Relaxed structures from a DFT study of the reaction Sb (adatom) + As (top layer) → Sb (top layer) + As (adatom) (incorporation of an adatom) on clean GaAs(110)

They can include metastable forms and reference structures, such as a clean host or a free molecule. Learned potentials proposed many of the starting structures, and made any amorphous part.

A slab (As30Ga30H12Sb, net moment 1 μB), relaxed in r2SCAN+rVV10 with the first 24 atoms held:
73
Lattice="11.9806 0 0 0 11.2954 0 0 0 25" pbc="T T F"
H 0 0.529 6.033
H 3.994 0.529 6.033
H 7.987 0.529 6.033
H 1.997 3.73 6
H 5.99 3.73 6
H 9.984 3.73 6
H 0 6.176 6.033
H 3.994 6.176 6.033
H 7.987 6.176 6.033
H 1.997 9.378 6
H 5.99 9.378 6
H 9.984 9.378 6
As 0 1.412 7.282
As 3.994 1.412 7.282
As 7.987 1.412 7.282
Ga 1.997 2.824 7.282
Ga 5.99 2.824 7.282
Ga 9.984 2.824 7.282
As 0 7.06 7.282
As 3.994 7.06 7.282
As 7.987 7.06 7.282
Ga 1.997 8.472 7.282
Ga 5.99 8.472 7.282
Ga 9.984 8.472 7.282
Ga 3.994 5.571 9.237
Ga 7.996 5.571 9.24
Ga 11.972 5.571 9.24
Ga 3.993 11.216 9.246
Ga 7.992 11.224 9.247
Ga 11.976 11.224 9.247
As 1.995 4.163 9.289
As 5.992 4.163 9.289
As 9.984 4.152 9.295
As 1.99 9.812 9.287
As 5.997 9.812 9.287
As 9.984 9.806 9.301
As 3.994 6.977 11.245
Ga 1.977 8.367 11.234
Ga 6.011 8.367 11.234
As 3.994 1.337 11.264
As 7.991 1.318 11.277
As 11.976 1.318 11.277
Ga 1.983 2.736 11.253
Ga 6.004 2.736 11.253
Ga 9.984 2.743 11.275
As 8.005 6.953 11.269
As 11.963 6.953 11.269
Ga 9.984 8.413 11.296
As 2.019 4.168 13.224
As 5.967 4.168 13.224
As 1.982 9.804 13.211
As 6.005 9.804 13.21
As 9.984 4.156 13.284
Ga 0.007 5.58 13.335
Ga 3.993 5.616 13.302
Ga 7.979 5.58 13.335
As 9.984 9.871 13.302
Ga 3.993 11.216 13.274
Ga 0.029 11.287 13.37
Ga 7.958 11.287 13.37
Ga 2.001 7.996 14.807
Ga 5.987 7.996 14.807
Ga 9.984 7.993 14.821
Ga 9.984 2.333 14.887
Ga 2.036 2.68 15.138
Ga 5.951 2.68 15.138
As 0.092 1.204 15.537
As 7.895 1.203 15.537
As 0.006 6.803 15.482
As 3.994 6.799 15.472
As 7.981 6.803 15.482
Sb 3.997 0.213 15.907
As 3.993 2.73 16.65

A slab (As30Ga30H12Sb, net moment 1 μB), relaxed in r2SCAN+rVV10 with the first 24 atoms held:
73
Lattice="11.9806 0 0 0 11.2954 0 0 0 25" pbc="T T F"
H 0 0.529 6.033
H 3.994 0.529 6.033
H 7.987 0.529 6.033
H 1.997 3.73 6
H 5.99 3.73 6
H 9.984 3.73 6
H 0 6.176 6.033
H 3.994 6.176 6.033
H 7.987 6.176 6.033
H 1.997 9.378 6
H 5.99 9.378 6
H 9.984 9.378 6
As 0 1.412 7.282
As 3.994 1.412 7.282
As 7.987 1.412 7.282
Ga 1.997 2.824 7.282
Ga 5.99 2.824 7.282
Ga 9.984 2.824 7.282
As 0 7.06 7.282
As 3.994 7.06 7.282
As 7.987 7.06 7.282
Ga 1.997 8.472 7.282
Ga 5.99 8.472 7.282
Ga 9.984 8.472 7.282
Ga 3.994 5.556 9.223
Ga 7.992 5.571 9.248
Ga 11.975 5.57 9.247
Ga 3.994 11.225 9.246
Ga 7.993 11.226 9.243
Ga 11.973 11.225 9.242
As 1.992 4.156 9.296
As 5.996 4.155 9.297
As 9.984 4.152 9.299
As 1.992 9.819 9.281
As 5.995 9.817 9.284
As 9.983 9.805 9.298
As 3.993 7.004 11.2
Ga 1.968 8.389 11.235
Ga 6.02 8.389 11.241
As 3.995 1.322 11.277
As 7.996 1.307 11.282
As 11.972 1.306 11.279
Ga 1.984 2.728 11.264
Ga 6.004 2.732 11.27
Ga 9.984 2.753 11.289
As 7.994 6.956 11.279
As 11.974 6.956 11.276
Ga 9.984 8.384 11.272
Ga 3.98 5.594 13.18
As 2.004 9.765 13.23
As 5.987 9.767 13.238
As 1.979 4.177 13.254
As 5.997 4.187 13.259
As 9.983 4.213 13.282
As 9.988 9.8 13.277
Ga 0.016 11.209 13.334
Ga 3.993 11.19 13.298
Ga 7.976 11.209 13.339
Ga 0.01 5.644 13.384
Ga 7.978 5.644 13.39
Ga 9.984 2.34 14.792
Ga 1.911 2.378 14.864
Ga 6.073 2.382 14.863
Ga 10 8.008 14.907
Ga 2.032 8.132 15.047
Ga 5.974 8.106 15.028
As 8.024 1.142 15.485
As 11.942 1.137 15.484
As 4.027 6.566 15.463
As 0.037 6.824 15.563
As 7.982 6.829 15.566
Sb 3.993 1.069 15.71
As 3.979 8.943 16.426

A slab (As30Ga30H12Sb, net moment 1 μB), relaxed in r2SCAN+rVV10 with the first 24 atoms held:
73
Lattice="11.9806 0 0 0 11.2954 0 0 0 25" pbc="T T F"
H 0 0.529 6.033
H 3.994 0.529 6.033
H 7.987 0.529 6.033
H 1.997 3.73 6
H 5.99 3.73 6
H 9.984 3.73 6
H 0 6.176 6.033
H 3.994 6.176 6.033
H 7.987 6.176 6.033
H 1.997 9.378 6
H 5.99 9.378 6
H 9.984 9.378 6
As 0 1.412 7.282
As 3.994 1.412 7.282
As 7.987 1.412 7.282
Ga 1.997 2.824 7.282
Ga 5.99 2.824 7.282
Ga 9.984 2.824 7.282
As 0 7.06 7.282
As 3.994 7.06 7.282
As 7.987 7.06 7.282
Ga 1.997 8.472 7.282
Ga 5.99 8.472 7.282
Ga 9.984 8.472 7.282
Ga 0.001 5.564 9.235
Ga 4.003 5.575 9.249
Ga 7.976 5.573 9.245
Ga 0.001 11.21 9.215
Ga 7.977 11.223 9.247
As 2.008 4.169 9.291
As 5.988 4.156 9.3
As 9.974 4.172 9.286
As 2.005 9.805 9.288
As 5.989 9.791 9.31
As 9.978 9.808 9.285
Ga 4.003 11.226 9.255
As -0.001 1.391 11.175
Ga 2.017 8.335 11.222
Ga 9.962 8.341 11.219
As 4.01 1.341 11.289
As 7.971 1.342 11.269
Ga 2.021 2.767 11.273
Ga 5.992 2.797 11.318
Ga 9.958 2.771 11.264
As 3.997 6.914 11.308
As 7.987 6.92 11.295
As 11.978 6.943 11.256
Ga 5.992 8.35 11.279
Ga 11.976 11.169 13.059
As 1.994 9.784 13.151
As 9.976 9.787 13.15
As 1.977 4.147 13.325
As 6.001 4.244 13.346
As 9.998 4.152 13.315
As 5.994 9.799 13.252
Ga 3.984 11.191 13.295
Ga 7.994 11.21 13.282
Ga 0.001 5.629 13.351
Ga 3.955 5.66 13.484
Ga 8.03 5.674 13.467
Ga 9.881 2.253 14.815
Ga 2.033 2.298 14.897
Ga 6.063 2.387 14.877
Ga 5.992 8.034 14.921
Ga 1.846 8.31 15.082
Ga 10.131 8.322 15.089
As 11.949 1.006 15.279
As 7.969 1.048 15.504
As 11.977 6.769 15.502
As 3.908 6.984 15.578
As 8.076 6.98 15.571
Sb 4.054 0.988 15.765
As 11.966 9.943 16.272

A slab (As30Ga30H12Sb, net moment 1 μB), relaxed in r2SCAN+rVV10 with the first 24 atoms held:
73
Lattice="11.9806 0 0 0 11.2954 0 0 0 25" pbc="T T F"
H 0 0.529 6.033
H 3.994 0.529 6.033
H 7.987 0.529 6.033
H 1.997 3.73 6
H 5.99 3.73 6
H 9.984 3.73 6
H 0 6.176 6.033
H 3.994 6.176 6.033
H 7.987 6.176 6.033
H 1.997 9.378 6
H 5.99 9.378 6
H 9.984 9.378 6
As 0 1.412 7.282
As 3.994 1.412 7.282
As 7.987 1.412 7.282
Ga 1.997 2.824 7.282
Ga 5.99 2.824 7.282
Ga 9.984 2.824 7.282
As 0 7.06 7.282
As 3.994 7.06 7.282
As 7.987 7.06 7.282
Ga 1.997 8.472 7.282
Ga 5.99 8.472 7.282
Ga 9.984 8.472 7.282
Ga 0.007 5.574 9.24
Ga 3.987 5.577 9.244
Ga 7.986 5.572 9.239
Ga 0.007 11.221 9.249
Ga 7.985 11.205 9.222
As 1.998 4.153 9.302
As 5.983 4.166 9.287
As 9.989 4.17 9.279
As 1.998 9.8 9.301
As 5.983 9.806 9.295
As 9.99 9.809 9.292
Ga 3.988 11.224 9.256
As 7.987 1.364 11.197
Ga 10.013 2.747 11.238
As 0.004 1.306 11.284
As 3.989 1.304 11.3
Ga 1.996 2.731 11.28
Ga 5.962 2.744 11.252
As 0.002 6.957 11.271
As 3.989 6.95 11.284
As 7.992 6.97 11.257
Ga 1.995 8.39 11.284
Ga 5.983 8.376 11.26
Ga 9.994 8.386 11.259
As 6.01 4.133 13.244
As 9.976 4.133 13.23
Ga 7.984 11.246 13.168
As 1.99 4.162 13.277
Ga 4.012 5.56 13.347
Ga 7.99 5.572 13.295
Ga 11.963 5.572 13.328
As 1.987 9.835 13.28
As 5.99 9.82 13.254
As 9.984 9.828 13.257
Ga 3.995 11.252 13.394
Ga 11.97 11.277 13.388
Ga 1.994 7.977 14.816
Ga 5.995 7.975 14.815
Ga 9.982 7.979 14.814
Ga 1.931 2.415 14.947
Ga 9.989 2.462 15.003
Ga 6.089 2.554 15.102
As 8.032 0.93 15.462
As 3.998 6.794 15.489
As 7.991 6.768 15.463
As 11.974 6.788 15.481
As 11.943 1.17 15.562
Sb 4.028 1.13 15.802
As 8.067 3.265 16.44

A slab (As30Ga30H12Sb, net moment 1 μB), relaxed in r2SCAN+rVV10 with the first 24 atoms held:
73
Lattice="11.9806 0 0 0 11.2954 0 0 0 25" pbc="T T F"
H 0 0.529 6.033
H 3.994 0.529 6.033
H 7.987 0.529 6.033
H 1.997 3.73 6
H 5.99 3.73 6
H 9.984 3.73 6
H 0 6.176 6.033
H 3.994 6.176 6.033
H 7.987 6.176 6.033
H 1.997 9.378 6
H 5.99 9.378 6
H 9.984 9.378 6
As 0 1.412 7.282
As 3.994 1.412 7.282
As 7.987 1.412 7.282
Ga 1.997 2.824 7.282
Ga 5.99 2.824 7.282
Ga 9.984 2.824 7.282
As 0 7.06 7.282
As 3.994 7.06 7.282
As 7.987 7.06 7.282
Ga 1.997 8.472 7.282
Ga 5.99 8.472 7.282
Ga 9.984 8.472 7.282
Ga 0.006 5.577 9.244
Ga 3.979 5.572 9.245
Ga 7.995 5.569 9.242
Ga 3.991 11.219 9.249
Ga 7.985 11.206 9.212
As 1.993 4.156 9.297
As 5.985 4.175 9.286
As 9.995 4.168 9.29
As 1.992 9.798 9.306
As 5.986 9.8 9.28
As 9.99 9.805 9.301
Ga 0.007 11.228 9.252
As 7.998 1.379 11.177
Ga 5.973 8.32 11.202
As 0.02 1.344 11.281
As 3.994 1.341 11.274
Ga 2.017 2.783 11.305
Ga 5.978 2.774 11.265
Ga 10.007 2.763 11.269
As 3.971 6.933 11.285
As 7.993 6.935 11.273
As 11.969 6.919 11.296
Ga 1.982 8.364 11.278
Ga 9.99 8.358 11.259
As 5.984 9.769 13.107
Ga 7.949 11.147 13.054
As 9.989 9.796 13.242
As 9.93 4.118 13.331
As 2.04 4.214 13.329
As 5.986 4.226 13.274
As 2 9.813 13.256
Ga 4.023 11.2 13.279
Ga 11.976 11.217 13.3
Ga 11.972 5.559 13.395
Ga 7.983 5.664 13.413
Ga 4.042 5.744 13.483
Ga 5.851 2.429 14.848
Ga 10.005 2.233 14.87
Ga 1.878 2.376 14.887
Ga 2.099 8.019 14.888
Ga 10.034 7.983 14.862
As 7.823 1.057 15.209
Ga 6.233 8.61 15.214
As 11.948 1.046 15.531
As 0.072 6.825 15.506
As 8.008 6.891 15.518
As 4.197 7.074 15.575
Sb 3.93 1.004 15.757
As 7.012 10.554 16.732

A slab (As30Ga30H12Sb, net moment 1 μB), relaxed in r2SCAN+rVV10 with the first 24 atoms held:
73
Lattice="11.9806 0 0 0 11.2954 0 0 0 25" pbc="T T F"
H 0 0.529 6.033
H 3.994 0.529 6.033
H 7.987 0.529 6.033
H 1.997 3.73 6
H 5.99 3.73 6
H 9.984 3.73 6
H 0 6.176 6.033
H 3.994 6.176 6.033
H 7.987 6.176 6.033
H 1.997 9.378 6
H 5.99 9.378 6
H 9.984 9.378 6
As 0 1.412 7.282
As 3.994 1.412 7.282
As 7.987 1.412 7.282
Ga 1.997 2.824 7.282
Ga 5.99 2.824 7.282
Ga 9.984 2.824 7.282
As 0 7.06 7.282
As 3.994 7.06 7.282
As 7.987 7.06 7.282
Ga 1.997 8.472 7.282
Ga 5.99 8.472 7.282
Ga 9.984 8.472 7.282
Ga 0.009 5.572 9.244
Ga 3.987 5.573 9.247
Ga 7.985 5.558 9.213
Ga 0.01 11.224 9.246
Ga 7.985 11.216 9.239
As 1.998 4.14 9.311
As 5.984 4.151 9.294
As 9.99 4.155 9.288
As 1.998 9.808 9.296
As 5.979 9.821 9.288
As 9.993 9.824 9.285
Ga 3.984 11.227 9.253
Ga 5.971 2.69 11.241
Ga 10.002 2.692 11.228
As 7.993 7.042 11.166
As 0.001 1.271 11.302
As 3.991 1.268 11.316
As 7.987 1.292 11.269
Ga 1.996 2.701 11.283
As 0.015 6.994 11.26
As 3.978 6.986 11.27
Ga 1.999 8.442 11.306
Ga 5.968 8.412 11.262
Ga 10.011 8.422 11.261
Ga 7.979 5.533 13.052
As 5.991 4.147 13.165
As 9.986 4.155 13.155
As 1.988 4.159 13.25
Ga 3.999 5.556 13.285
Ga 11.974 5.569 13.271
As 6.008 9.786 13.315
As 9.967 9.79 13.32
As 1.994 9.874 13.339
Ga 7.986 11.276 13.371
Ga 11.943 0.005 13.463
Ga 4.032 11.292 13.481
Ga 5.866 7.901 14.834
Ga 10.096 7.9 14.835
Ga 1.991 7.976 14.823
Ga 1.932 2.443 14.961
Ga 9.866 2.622 15.037
Ga 6.253 2.825 15.196
As 7.981 6.672 15.275
As 8.012 1.14 15.508
As 0.051 6.687 15.501
As 3.932 6.689 15.507
As 11.881 1.312 15.565
Sb 4.122 1.333 15.81
As 8.034 4.354 16.305
